Relaxed structures from a DFT study of Y on Ga's site at the coherent twin boundary on (111) in GaP (F-43m); a rotation twin

They can include metastable forms, forms that only their symmetry keeps from distorting, and reference structures, such as a clean host or a free molecule. Many lattices were held, and may come from another functional. Learned potentials proposed many of the starting structures, and made any amorphous part.

A periodic cell with the fault and a point defect at one site (143 Ga, 144 P and 1 Y atoms), relaxed in r2SCAN:
288
Lattice="11.5961 -6.695 0 0 13.3901 0 0 0 37.8991" pbc="T T T"
P 5.782 -3.338 2.327
P 9.661 -3.349 2.338
P -0.001 0 2.347
P 3.865 0.002 2.337
P 7.73 0 2.346
P 1.934 3.346 2.337
P 9.665 3.347 2.338
P 5.813 3.357 2.326
P -0.001 6.677 2.327
P 3.865 6.695 2.346
P 7.73 6.697 2.337
P 1.93 10.042 2.338
Ga 7.712 -4.453 3.1
Ga 1.935 -1.117 3.131
Ga 5.794 -1.112 3.131
Ga 9.662 -1.121 3.131
Ga -0.001 2.234 3.131
Ga 3.883 2.242 3.099
Ga 7.735 2.233 3.131
Ga 1.933 5.575 3.131
Ga 5.801 5.583 3.131
Ga 9.661 5.578 3.131
Ga -0.001 8.906 3.1
Ga 3.86 8.928 3.131
P 7.699 -4.445 5.454
P 5.793 -1.112 5.5
P 9.663 -1.123 5.5
P -0.001 2.231 5.499
P 3.897 2.25 5.454
P 7.736 2.234 5.5
P 1.933 5.572 5.5
P 5.802 5.583 5.5
P 9.663 5.578 5.499
P 0 8.889 5.455
P 3.859 8.93 5.5
P 1.932 12.273 5.499
Ga 9.621 -5.556 6.233
Ga 1.974 1.14 6.232
Ga -0.001 11.109 6.234
Ga 3.863 -2.23 6.297
Ga 7.724 -2.229 6.287
Ga 5.804 1.12 6.287
Ga 9.663 1.108 6.287
Ga 0 4.46 6.297
Ga 3.871 4.466 6.286
Ga 7.732 4.464 6.297
Ga 1.932 7.804 6.287
Ga 5.792 7.815 6.287
P 2.142 1.235 8.57
P 9.454 7.93 8.57
P -0.001 10.917 8.571
P 3.858 -2.228 8.668
P 7.697 -2.202 8.656
P 5.841 1.13 8.656
P 9.655 1.07 8.656
P 0 4.454 8.668
P 3.899 4.493 8.656
P 7.737 4.467 8.668
P 1.941 7.766 8.656
P 5.754 7.826 8.656
Ga 5.79 -3.343 9.46
Ga 9.618 -3.296 9.455
Y 0 0 9.486
Ga 3.933 0.013 9.456
Ga 7.73 -0.001 9.463
Ga 9.64 3.282 9.455
Ga 1.978 3.399 9.455
Ga 5.805 3.352 9.459
Ga 0 6.685 9.46
Ga 3.865 6.695 9.462
Ga 7.662 6.707 9.455
Ga 1.955 9.977 9.455
P 5.798 -3.347 11.84
P 9.658 -3.349 11.841
P 3.867 0.004 11.842
P 7.731 0 11.843
P 1.937 3.347 11.841
P 5.797 3.348 11.84
P 9.665 3.343 11.841
P 0 6.695 11.84
P 3.865 6.695 11.843
P 7.727 6.699 11.841
P 1.93 10.038 11.841
P -0.001 13.389 12.12
Ga 3.865 -2.232 12.631
Ga 7.729 -2.23 12.638
Ga 5.8 1.117 12.638
Ga 9.663 1.113 12.638
Ga 0 4.463 12.631
Ga 3.866 4.465 12.638
Ga 7.73 4.463 12.631
Ga 1.933 7.808 12.638
Ga 5.795 7.812 12.638
Ga 1.968 1.136 12.703
Ga 9.627 7.831 12.703
Ga -0.001 11.116 12.703
P 3.864 -2.231 14.998
P 7.726 -2.231 15.005
P 5.8 1.12 15.005
P 9.665 1.112 15.005
P 0 4.462 14.998
P 3.869 4.464 15.005
P 7.731 4.464 14.998
P 1.931 7.807 15.005
P 5.795 7.815 15.005
P 9.636 -5.564 15.056
P 1.959 1.131 15.056
P -0.001 11.128 15.056
Ga 7.71 -4.451 15.824
Ga 1.936 -1.118 15.8
Ga 5.795 -1.112 15.79
Ga 9.661 -1.12 15.791
Ga -0.001 2.236 15.8
Ga 3.885 2.244 15.824
Ga 7.734 2.232 15.791
Ga 1.934 5.576 15.79
Ga 5.8 5.583 15.79
Ga 9.659 5.577 15.801
Ga -0.001 8.903 15.824
Ga 3.861 8.927 15.791
P 7.72 -4.458 18.182
P 1.935 -1.117 18.166
P 5.796 -1.115 18.158
P 9.663 -1.118 18.158
P 0 2.234 18.166
P 3.875 2.238 18.182
P 7.732 2.233 18.158
P 1.932 5.577 18.158
P 5.799 5.58 18.158
P 9.661 5.578 18.166
P 0 8.915 18.182
P 3.863 8.928 18.158
Ga 0 0 18.948
Ga 7.73 0 18.945
Ga 3.865 6.695 18.944
Ga 5.789 -3.343 18.958
Ga 9.662 -3.346 18.952
Ga 3.867 0.001 18.952
Ga 1.934 3.349 18.952
Ga 9.662 3.345 18.952
Ga 5.807 3.353 18.958
Ga -0.001 6.685 18.958
Ga 7.728 6.695 18.952
Ga 1.933 10.04 18.952
P 5.795 -3.346 21.32
P 9.665 -3.347 21.317
P 0.001 0 21.314
P 3.866 -0.001 21.317
P 7.731 0 21.311
P 1.933 3.348 21.316
P 5.802 3.349 21.32
P 9.663 3.348 21.317
P 0.001 6.691 21.32
P 3.866 6.695 21.311
P 7.731 6.694 21.317
P 1.934 10.043 21.317
Ga 9.664 -5.579 22.101
Ga 3.864 -2.231 22.107
Ga 7.731 -2.231 22.101
Ga 1.934 1.116 22.101
Ga 5.799 1.115 22.101
Ga 9.663 1.115 22.101
Ga 0.001 4.462 22.107
Ga 3.866 4.464 22.101
Ga 7.733 4.464 22.107
Ga 1.934 7.81 22.101
Ga 5.798 7.81 22.101
Ga 0.001 11.158 22.101
P 9.665 -5.579 24.466
P 3.865 -2.231 24.47
P 7.732 -2.231 24.465
P 1.933 1.116 24.466
P 5.799 1.116 24.466
P 9.664 1.116 24.465
P 0.001 4.463 24.47
P 3.866 4.464 24.465
P 7.732 4.464 24.47
P 1.934 7.811 24.466
P 5.799 7.811 24.465
P 0.001 11.16 24.466
Ga 7.732 -4.463 25.251
Ga 1.933 -1.115 25.254
Ga 5.799 -1.115 25.253
Ga 9.664 -1.115 25.253
Ga 0.001 2.232 25.254
Ga 3.866 2.232 25.251
Ga 7.731 2.231 25.253
Ga 1.934 5.58 25.253
Ga 5.798 5.58 25.253
Ga 9.664 5.58 25.254
Ga 0.001 8.927 25.251
Ga 3.866 8.926 25.253
P 7.731 -4.463 27.615
P 1.933 -1.115 27.617
P 5.798 -1.115 27.616
P 9.664 -1.115 27.616
P 0 2.232 27.617
P 3.865 2.232 27.615
P 7.731 2.232 27.616
P 1.933 5.58 27.616
P 5.798 5.58 27.616
P 9.664 5.58 27.617
P 0 8.928 27.615
P 3.866 8.927 27.616
Ga 5.799 -3.347 28.407
Ga 9.663 -3.347 28.407
Ga 0 0.001 28.408
Ga 3.866 0.001 28.407
Ga 7.731 0.001 28.407
Ga 1.933 3.348 28.407
Ga 5.798 3.348 28.407
Ga 9.664 3.348 28.407
Ga 0 6.696 28.408
Ga 3.866 6.696 28.407
Ga 7.73 6.696 28.407
Ga 1.933 10.043 28.408
P 5.799 -3.347 30.784
P 9.663 -3.347 30.784
P 0 0.001 30.783
P 3.865 0.001 30.784
P 7.731 0.001 30.783
P 1.933 3.348 30.784
P 5.797 3.348 30.784
P 9.664 3.348 30.784
P 0 6.697 30.784
P 3.865 6.696 30.783
P 7.731 6.696 30.784
P 1.933 10.043 30.784
Ga 7.732 -4.463 31.573
Ga 1.932 -1.115 31.571
Ga 5.799 -1.115 31.571
Ga 9.663 -1.115 31.571
Ga 0 2.232 31.571
Ga 3.865 2.232 31.573
Ga 7.731 2.232 31.571
Ga 1.933 5.58 31.571
Ga 5.798 5.58 31.571
Ga 9.664 5.58 31.571
Ga 0 8.928 31.573
Ga 3.866 8.927 31.571
P 7.731 -4.463 33.937
P 1.931 -1.114 33.934
P 5.798 -1.115 33.934
P 9.663 -1.115 33.934
P 0 2.231 33.934
P 3.865 2.232 33.937
P 7.73 2.232 33.934
P 1.932 5.58 33.934
P 5.797 5.58 33.934
P 9.665 5.581 33.934
P 0 8.928 33.937
P 3.865 8.927 33.934
Ga 9.664 -5.579 34.723
Ga 3.864 -2.23 34.716
Ga 7.731 -2.23 34.722
Ga 1.932 1.116 34.723
Ga 5.798 1.116 34.722
Ga 9.662 1.117 34.722
Ga 0 4.462 34.716
Ga 3.865 4.465 34.722
Ga 7.732 4.465 34.716
Ga 1.933 7.812 34.722
Ga 5.797 7.81 34.722
Ga 0 11.159 34.723
P 9.664 -5.579 37.088
P 3.861 -2.229 37.078
P 7.73 -2.23 37.087
P 1.932 1.116 37.088
P 5.799 1.116 37.087
P 9.663 1.116 37.087
P -0.001 4.459 37.078
P 3.865 4.465 37.087
P 7.734 4.466 37.078
P 1.933 7.811 37.088
P 5.797 7.811 37.087
P 0 11.16 37.089
Ga 5.791 -3.343 37.864
Ga 9.664 -3.346 37.872
Ga 0 0.001 37.879
Ga 3.865 0 37.872
Ga 7.73 0.001 37.878
Ga 1.932 3.349 37.872
Ga 9.662 3.349 37.872
Ga 5.804 3.352 37.864
Ga 0 6.688 37.864
Ga 3.865 6.696 37.878
Ga 7.73 6.695 37.872
Ga 1.933 10.044 37.872

A periodic cell with the fault and a point defect at one site (143 Ga, 144 P and 1 Y atoms), relaxed in r2SCAN:
288
Lattice="11.5961 -6.695 0 0 13.3901 0 0 0 37.8991" pbc="T T T"
P 11.595 -6.696 2.349
P 9.664 -3.35 2.348
P 3.863 -0.001 2.348
P 7.727 0.001 2.342
P 11.594 -0.003 2.343
P 1.931 3.346 2.348
P 5.794 3.345 2.349
P 9.664 3.348 2.343
P 3.864 6.692 2.342
P 7.731 6.696 2.342
P 1.931 10.045 2.348
P 5.794 10.043 2.343
Ga 7.727 -4.462 3.128
Ga 1.932 -1.113 3.141
Ga 5.797 -1.116 3.133
Ga 9.658 -1.115 3.127
Ga 0.002 2.229 3.141
Ga 3.86 2.229 3.14
Ga 7.732 2.233 3.128
Ga 1.932 5.579 3.133
Ga 5.8 5.58 3.128
Ga 9.661 5.578 3.133
Ga -0.001 8.923 3.128
Ga 3.863 8.923 3.128
P 7.723 -4.459 5.491
P 1.932 -1.113 5.509
P 5.796 -1.116 5.498
P 9.655 -1.113 5.491
P 0.002 2.229 5.509
P 3.861 2.229 5.509
P 7.736 2.236 5.491
P 1.932 5.577 5.498
P 5.804 5.581 5.491
P 9.663 5.579 5.498
P 0 8.918 5.491
P 3.863 8.918 5.491
Ga 7.728 -2.23 6.289
Ga 11.585 -2.226 6.274
Ga 1.932 1.116 6.323
Ga 5.807 1.121 6.274
Ga 9.662 1.115 6.284
Ga 3.874 4.469 6.274
Ga 7.732 4.465 6.289
Ga 11.595 4.451 6.274
Ga 1.932 7.808 6.289
Ga 5.797 7.81 6.284
Ga 9.652 7.816 6.274
Ga 3.865 11.146 6.274
P 11.575 -2.217 8.633
P 5.82 1.126 8.634
P 9.662 1.115 8.648
P 11.593 4.438 8.633
P 3.885 4.477 8.633
P 5.797 7.81 8.648
P 9.64 7.821 8.634
P 3.867 11.133 8.634
P 7.728 -2.231 8.657
P 1.932 1.116 8.71
P 7.733 4.464 8.657
P 1.932 7.808 8.657
Ga 3.918 -0.031 9.404
Ga 1.932 3.41 9.404
Ga 11.541 6.663 9.403
Ga 9.66 -3.346 9.451
Ga 7.738 0 9.453
Ga 11.591 0.007 9.453
Ga 5.801 3.349 9.451
Ga 9.66 3.34 9.453
Ga 3.869 6.701 9.453
Ga 7.722 6.695 9.453
Ga 1.932 10.039 9.451
Ga 5.801 10.035 9.453
P 4.12 -0.147 11.741
P 1.933 3.641 11.741
P 11.34 6.547 11.74
P 9.668 -3.35 11.832
P 7.78 -0.013 11.833
P 11.582 0.049 11.833
P 5.794 3.345 11.832
P 9.628 3.311 11.833
P 3.879 6.743 11.833
P 7.681 6.682 11.833
P 1.933 10.047 11.833
P 5.833 10.005 11.833
Y 1.932 1.115 12.498
Ga 7.736 -2.236 12.629
Ga 11.56 -2.161 12.632
Ga 5.878 1.112 12.633
Ga 9.663 1.116 12.644
Ga 11.553 4.395 12.633
Ga 3.902 4.533 12.633
Ga 7.726 4.46 12.629
Ga 1.932 7.817 12.629
Ga 5.798 7.81 12.644
Ga 9.583 7.807 12.633
Ga 3.909 11.09 12.633
P 9.661 -5.578 15.002
P 7.733 -2.233 14.997
P 11.593 -2.228 15.001
P 5.803 1.117 15.001
P 9.665 1.116 15.009
P 3.869 4.466 15.001
P 7.729 4.462 14.997
P 1.933 7.813 14.997
P 5.799 7.811 15.009
P 0 11.155 15.001
P 3.867 11.154 15.001
P 1.934 1.116 15.167
Ga 7.731 -4.463 15.796
Ga 11.579 -4.452 15.832
Ga 5.801 -1.117 15.787
Ga 9.662 -1.116 15.796
Ga 3.884 2.242 15.832
Ga 7.733 2.232 15.796
Ga 1.933 5.582 15.786
Ga 5.8 5.58 15.796
Ga 9.66 5.577 15.787
Ga 0.001 8.926 15.796
Ga 3.865 8.925 15.796
Ga 1.934 12.254 15.832
P 7.729 -4.46 18.163
P 11.579 -4.452 18.19
P 5.798 -1.115 18.155
P 9.66 -1.115 18.163
P 3.884 2.243 18.189
P 7.733 2.235 18.163
P 1.933 5.58 18.155
P 5.802 5.58 18.163
P 9.663 5.58 18.155
P 0.002 8.924 18.163
P 3.864 8.924 18.163
P 1.933 12.255 18.19
Ga 5.795 -3.346 18.948
Ga 7.729 0.003 18.948
Ga 9.667 3.349 18.948
Ga -0.001 6.692 18.947
Ga 3.866 6.692 18.948
Ga 7.733 6.698 18.948
Ga 9.651 -3.34 18.969
Ga 3.867 0 18.95
Ga 1.933 3.35 18.95
Ga 5.811 3.356 18.969
Ga 11.593 6.695 18.951
Ga 1.933 10.028 18.969
P 5.798 -3.346 21.314
P 9.658 -3.344 21.329
P 0 0 21.317
P 3.867 0 21.317
P 7.731 0.001 21.314
P 1.934 3.35 21.317
P 9.665 3.349 21.314
P 5.805 3.352 21.329
P 0.001 6.694 21.314
P 3.866 6.695 21.315
P 7.733 6.696 21.315
P 1.933 10.036 21.329
Ga 9.663 -5.579 22.106
Ga 3.866 -2.232 22.106
Ga 7.726 -2.228 22.109
Ga 1.934 1.117 22.101
Ga 5.8 1.116 22.105
Ga 9.664 1.116 22.1
Ga 0 4.464 22.105
Ga 3.866 4.465 22.105
Ga 7.737 4.467 22.109
Ga 1.933 7.806 22.109
Ga 5.799 7.811 22.101
Ga 0 11.158 22.106
P 9.664 -5.579 24.471
P 3.866 -2.231 24.471
P 7.729 -2.23 24.473
P 1.933 1.116 24.467
P 5.799 1.116 24.47
P 9.664 1.116 24.467
P 0.001 4.464 24.47
P 3.866 4.464 24.47
P 7.734 4.465 24.473
P 1.933 7.808 24.473
P 5.799 7.811 24.467
P 0 11.159 24.471
Ga 7.731 -4.463 25.255
Ga 1.933 -1.115 25.255
Ga 5.797 -1.115 25.259
Ga 9.663 -1.115 25.255
Ga 0.001 2.232 25.255
Ga 3.865 2.231 25.255
Ga 7.732 2.232 25.255
Ga 1.933 5.577 25.259
Ga 5.799 5.58 25.255
Ga 9.665 5.58 25.259
Ga 0 8.926 25.255
Ga 3.866 8.926 25.255
P 7.73 -4.464 27.62
P 1.932 -1.116 27.62
P 5.797 -1.116 27.622
P 9.663 -1.116 27.62
P 0 2.231 27.62
P 3.865 2.231 27.62
P 7.731 2.231 27.619
P 1.932 5.578 27.622
P 5.798 5.579 27.619
P 9.664 5.579 27.622
P -0.001 8.926 27.62
P 3.865 8.926 27.62
Ga 5.798 -3.348 28.413
Ga 9.663 -3.348 28.411
Ga 0 0 28.413
Ga 3.865 -0.001 28.413
Ga 7.73 -0.001 28.412
Ga 1.932 3.346 28.413
Ga 5.798 3.347 28.411
Ga 9.663 3.346 28.412
Ga 0 6.694 28.413
Ga 3.865 6.694 28.412
Ga 7.73 6.694 28.412
Ga 1.932 10.042 28.411
P 5.798 -3.347 30.789
P 9.663 -3.347 30.788
P 0 0.001 30.79
P 3.865 0.001 30.789
P 7.731 0.001 30.789
P 1.933 3.348 30.789
P 5.798 3.348 30.788
P 9.663 3.348 30.789
P 0 6.696 30.789
P 3.865 6.696 30.789
P 7.73 6.696 30.789
P 1.933 10.044 30.788
Ga 7.731 -4.462 31.577
Ga 1.933 -1.115 31.577
Ga 5.798 -1.115 31.578
Ga 9.663 -1.115 31.578
Ga 0 2.233 31.577
Ga 3.865 2.233 31.577
Ga 7.731 2.233 31.577
Ga 1.933 5.58 31.578
Ga 5.798 5.58 31.577
Ga 9.663 5.58 31.578
Ga 0 8.928 31.578
Ga 3.865 8.928 31.577
P 7.73 -4.463 33.941
P 1.932 -1.115 33.941
P 5.798 -1.115 33.942
P 9.663 -1.115 33.941
P -0.001 2.232 33.941
P 3.864 2.232 33.941
P 7.73 2.232 33.941
P 1.932 5.58 33.942
P 5.797 5.579 33.941
P 9.662 5.58 33.942
P -0.001 8.928 33.941
P 3.865 8.928 33.941
Ga 9.663 -5.578 34.727
Ga 3.864 -2.23 34.727
Ga 7.731 -2.231 34.728
Ga 1.932 1.117 34.728
Ga 5.797 1.117 34.727
Ga 9.663 1.117 34.727
Ga 0 4.463 34.727
Ga 3.864 4.464 34.727
Ga 7.73 4.464 34.728
Ga 1.932 7.813 34.728
Ga 5.798 7.811 34.727
Ga 0 11.159 34.727
P 9.663 -5.58 37.092
P 3.864 -2.231 37.093
P 7.731 -2.233 37.094
P 1.931 1.116 37.094
P 5.796 1.116 37.092
P 9.662 1.116 37.092
P -0.001 4.462 37.093
P 3.864 4.462 37.092
P 7.728 4.462 37.093
P 1.931 7.812 37.093
P 5.797 7.811 37.092
P -0.001 11.159 37.093
Ga 5.797 -3.347 37.878
Ga 9.664 -3.349 37.881
Ga -0.001 0 37.882
Ga 3.864 0 37.881
Ga 7.729 0 37.877
Ga 1.932 3.347 37.881
Ga 5.795 3.347 37.882
Ga 9.663 3.348 37.877
Ga -0.001 6.694 37.878
Ga 3.864 6.694 37.877
Ga 7.73 6.695 37.877
Ga 1.932 10.044 37.881

A periodic cell with the fault and a point defect at one site (143 Ga, 144 P and 1 Y atoms), relaxed in r2SCAN:
288
Lattice="11.5961 -6.695 0 0 13.3901 0 0 0 37.8991" pbc="T T T"
P 5.793 -3.345 2.344
P 9.631 -3.328 2.297
P 0 0 2.341
P 3.866 0 2.342
P 7.727 0.004 2.344
P 1.933 3.348 2.342
P 9.67 3.35 2.344
P 5.831 3.366 2.297
P 0 6.69 2.344
P 3.868 6.689 2.344
P 7.736 6.699 2.344
P 1.934 10.005 2.297
Ga 7.726 -4.46 3.133
Ga 11.554 -4.438 3.075
Ga 5.798 -1.115 3.139
Ga 9.659 -1.112 3.132
Ga 7.737 2.235 3.132
Ga 3.909 2.257 3.075
Ga 1.934 5.579 3.139
Ga 5.805 5.582 3.132
Ga 9.665 5.58 3.139
Ga 0.001 8.921 3.133
Ga 3.866 8.92 3.132
Ga 1.934 12.225 3.074
P 11.382 -4.338 5.411
P 4.081 2.356 5.411
P 1.934 12.025 5.411
P 5.796 -1.113 5.51
P 9.633 -1.087 5.503
P 7.773 2.245 5.503
P 11.588 2.189 5.504
P 1.934 5.575 5.51
P 5.832 5.608 5.503
P 9.669 5.582 5.51
P 3.876 8.885 5.503
P 7.691 8.94 5.504
Ga 7.726 -2.228 6.302
Ga 11.558 -2.176 6.297
Y 1.933 1.116 6.298
Ga 5.866 1.124 6.297
Ga 9.664 1.116 6.301
Ga 11.57 4.401 6.297
Ga 3.907 4.518 6.297
Ga 7.739 4.467 6.302
Ga 1.934 7.805 6.302
Ga 5.799 7.811 6.301
Ga 9.598 7.819 6.297
Ga 3.894 11.097 6.297
P 9.664 -5.579 8.671
P 3.865 -2.232 8.671
P 7.729 -2.23 8.671
P 5.799 1.116 8.671
P 9.664 1.115 8.668
P 0 4.462 8.671
P 3.866 4.462 8.671
P 7.735 4.464 8.67
P 1.934 7.807 8.67
P 5.799 7.811 8.669
P 0.002 11.158 8.671
P 1.934 1.116 8.93
Ga 9.662 -3.347 9.469
Ga 3.897 -0.018 9.533
Ga 7.733 0.003 9.468
Ga 11.595 -0.001 9.467
Ga 5.802 3.349 9.469
Ga 9.666 3.344 9.467
Ga 1.933 3.383 9.533
Ga 3.869 6.694 9.468
Ga 7.73 6.697 9.467
Ga 11.567 6.677 9.533
Ga 1.934 10.039 9.469
Ga 5.797 10.04 9.467
P 5.801 -3.35 11.847
P 7.735 -0.001 11.848
P 9.663 3.345 11.847
P 0.001 6.697 11.847
P 3.867 6.698 11.847
P 7.729 6.694 11.847
P 9.666 -3.349 11.851
P 3.889 -0.013 11.898
P 5.798 3.346 11.85
P 1.934 3.373 11.898
P 11.575 6.682 11.898
P 1.934 10.044 11.851
Ga 7.733 -2.232 12.639
Ga 1.933 1.116 12.634
Ga 9.665 1.115 12.638
Ga 7.731 4.463 12.638
Ga 1.934 7.812 12.638
Ga 5.799 7.811 12.639
Ga 11.587 -2.221 12.659
Ga 5.814 1.118 12.659
Ga 11.592 4.449 12.659
Ga 3.877 4.474 12.659
Ga 9.649 7.813 12.659
Ga 3.871 11.144 12.659
P 9.658 -5.576 15.019
P 7.731 -2.232 15.005
P 11.591 -2.228 15.019
P 1.933 1.116 15.004
P 5.805 1.12 15.019
P 9.665 1.116 15.004
P 3.873 4.467 15.018
P 7.732 4.463 15.004
P 1.933 7.81 15.004
P 5.799 7.811 15.005
P 0.001 11.151 15.018
P 3.867 11.151 15.019
Ga 7.727 -4.461 15.799
Ga 1.934 -1.116 15.795
Ga 5.8 -1.116 15.795
Ga 9.658 -1.113 15.799
Ga 0.001 2.232 15.795
Ga 3.865 2.231 15.795
Ga 7.737 2.234 15.799
Ga 1.934 5.58 15.795
Ga 5.804 5.582 15.799
Ga 9.663 5.578 15.795
Ga 0.001 8.921 15.799
Ga 3.865 8.92 15.799
P 7.728 -4.462 18.163
P 1.933 -1.116 18.16
P 5.798 -1.116 18.16
P 9.661 -1.115 18.163
P 0 2.231 18.16
P 3.865 2.231 18.16
P 7.733 2.232 18.163
P 1.933 5.579 18.16
P 5.8 5.58 18.163
P 9.663 5.579 18.16
P 0 8.924 18.163
P 3.865 8.924 18.163
Ga 5.796 -3.347 18.949
Ga 9.663 -3.348 18.946
Ga -0.001 -0.001 18.946
Ga 3.865 0 18.947
Ga 7.73 0 18.949
Ga 1.932 3.347 18.947
Ga 5.798 3.347 18.946
Ga 9.664 3.348 18.949
Ga 0 6.693 18.948
Ga 3.865 6.693 18.949
Ga 7.731 6.696 18.949
Ga 1.932 10.042 18.946
P 5.797 -3.348 21.312
P 9.664 -3.349 21.311
P -0.001 -0.001 21.311
P 3.865 0 21.311
P 7.73 -0.001 21.313
P 1.932 3.346 21.311
P 5.796 3.346 21.31
P 9.663 3.347 21.313
P 0 6.694 21.312
P 3.864 6.694 21.313
P 7.73 6.694 21.313
P 1.932 10.043 21.311
Ga 9.663 -5.58 22.098
Ga 3.865 -2.232 22.098
Ga 7.731 -2.233 22.097
Ga 1.932 1.115 22.098
Ga 5.797 1.115 22.098
Ga 9.663 1.115 22.098
Ga -0.001 4.462 22.098
Ga 3.864 4.462 22.098
Ga 7.729 4.462 22.097
Ga 1.932 7.811 22.097
Ga 5.797 7.81 22.098
Ga -0.001 11.158 22.098
P 3.865 -2.232 24.462
P 7.731 -2.233 24.462
P 1.932 1.115 24.463
P 5.797 1.115 24.462
P 9.663 1.115 24.462
P 0 4.462 24.462
P 3.864 4.462 24.462
P 7.729 4.462 24.462
P 1.932 7.811 24.462
P 5.797 7.81 24.462
P 9.663 7.81 24.462
P -0.001 11.158 24.462
Ga 11.595 -4.464 25.248
Ga 5.798 -1.117 25.248
Ga 9.663 -1.117 25.248
Ga 3.864 2.231 25.248
Ga 7.73 2.23 25.248
Ga 1.932 5.579 25.248
Ga 5.797 5.578 25.248
Ga 9.661 5.578 25.248
Ga -0.001 8.926 25.248
Ga 3.864 8.926 25.248
Ga 7.73 8.925 25.248
Ga 1.932 12.273 25.248
P 7.73 -4.464 27.611
P 11.595 -4.464 27.611
P 5.797 -1.117 27.612
P 9.663 -1.117 27.611
P 3.864 2.231 27.612
P 7.729 2.231 27.611
P 1.932 5.578 27.611
P 5.796 5.578 27.611
P 9.662 5.579 27.611
P -0.001 8.927 27.611
P 3.864 8.927 27.611
P 1.932 12.273 27.611
Ga 9.662 -3.348 28.404
Ga -0.001 -0.001 28.402
Ga 3.864 -0.001 28.403
Ga 7.73 -0.001 28.402
Ga 11.595 0 28.403
Ga 1.931 3.346 28.403
Ga 5.797 3.347 28.405
Ga 9.662 3.346 28.402
Ga 3.864 6.695 28.402
Ga 7.729 6.694 28.402
Ga 1.931 10.042 28.404
Ga 5.797 10.041 28.403
P 5.797 -3.348 30.779
P 9.663 -3.348 30.781
P 0 0 30.778
P 3.863 0 30.778
P 7.73 -0.001 30.778
P 11.595 0 30.778
P 1.931 3.345 30.778
P 5.796 3.347 30.782
P 9.662 3.347 30.778
P 3.864 6.695 30.778
P 7.729 6.694 30.778
P 1.931 10.043 30.781
Ga 1.932 -1.116 31.569
Ga 5.796 -1.115 31.562
Ga 9.663 -1.116 31.568
Ga -0.001 2.231 31.569
Ga 3.863 2.231 31.57
Ga 7.73 2.23 31.568
Ga 11.594 2.232 31.568
Ga 1.932 5.577 31.562
Ga 5.796 5.58 31.568
Ga 9.663 5.579 31.562
Ga 3.865 8.926 31.568
Ga 7.73 8.925 31.568
P 7.729 -4.463 33.931
P 1.932 -1.115 33.933
P 5.793 -1.113 33.923
P 9.662 -1.115 33.931
P 0 2.231 33.933
P 3.864 2.231 33.933
P 7.731 2.232 33.931
P 11.595 2.231 33.931
P 1.932 5.575 33.923
P 5.798 5.58 33.932
P 9.667 5.581 33.923
P 3.865 8.926 33.931
Ga 3.865 -2.231 34.716
Ga 7.723 -2.228 34.708
Ga 1.932 1.116 34.723
Ga 5.798 1.115 34.716
Ga 9.662 1.116 34.721
Ga 0 4.464 34.716
Ga 3.864 4.464 34.716
Ga 7.737 4.467 34.708
Ga 11.595 4.463 34.716
Ga 1.932 7.803 34.708
Ga 5.797 7.811 34.721
Ga 9.662 7.81 34.716
P 9.663 -5.577 37.081
P 7.715 -2.222 37.069
P 11.594 -2.233 37.081
P 1.933 1.116 37.09
P 5.798 1.118 37.081
P 9.663 1.116 37.088
P 3.867 4.463 37.081
P 7.746 4.472 37.069
P 1.933 7.793 37.069
P 5.798 7.811 37.088
P 0.002 11.157 37.08
P 3.863 11.158 37.081
Ga 9.644 -3.336 37.843
Ga 5.816 3.358 37.843
Ga 1.932 10.021 37.843
Ga 3.867 -0.001 37.874
Ga 7.728 0.004 37.875
Ga 11.595 -0.004 37.874
Ga 9.668 3.349 37.875
Ga 1.932 3.35 37.874
Ga 3.867 6.691 37.874
Ga 7.734 6.698 37.875
Ga 11.594 6.694 37.873
Ga 5.793 10.044 37.874
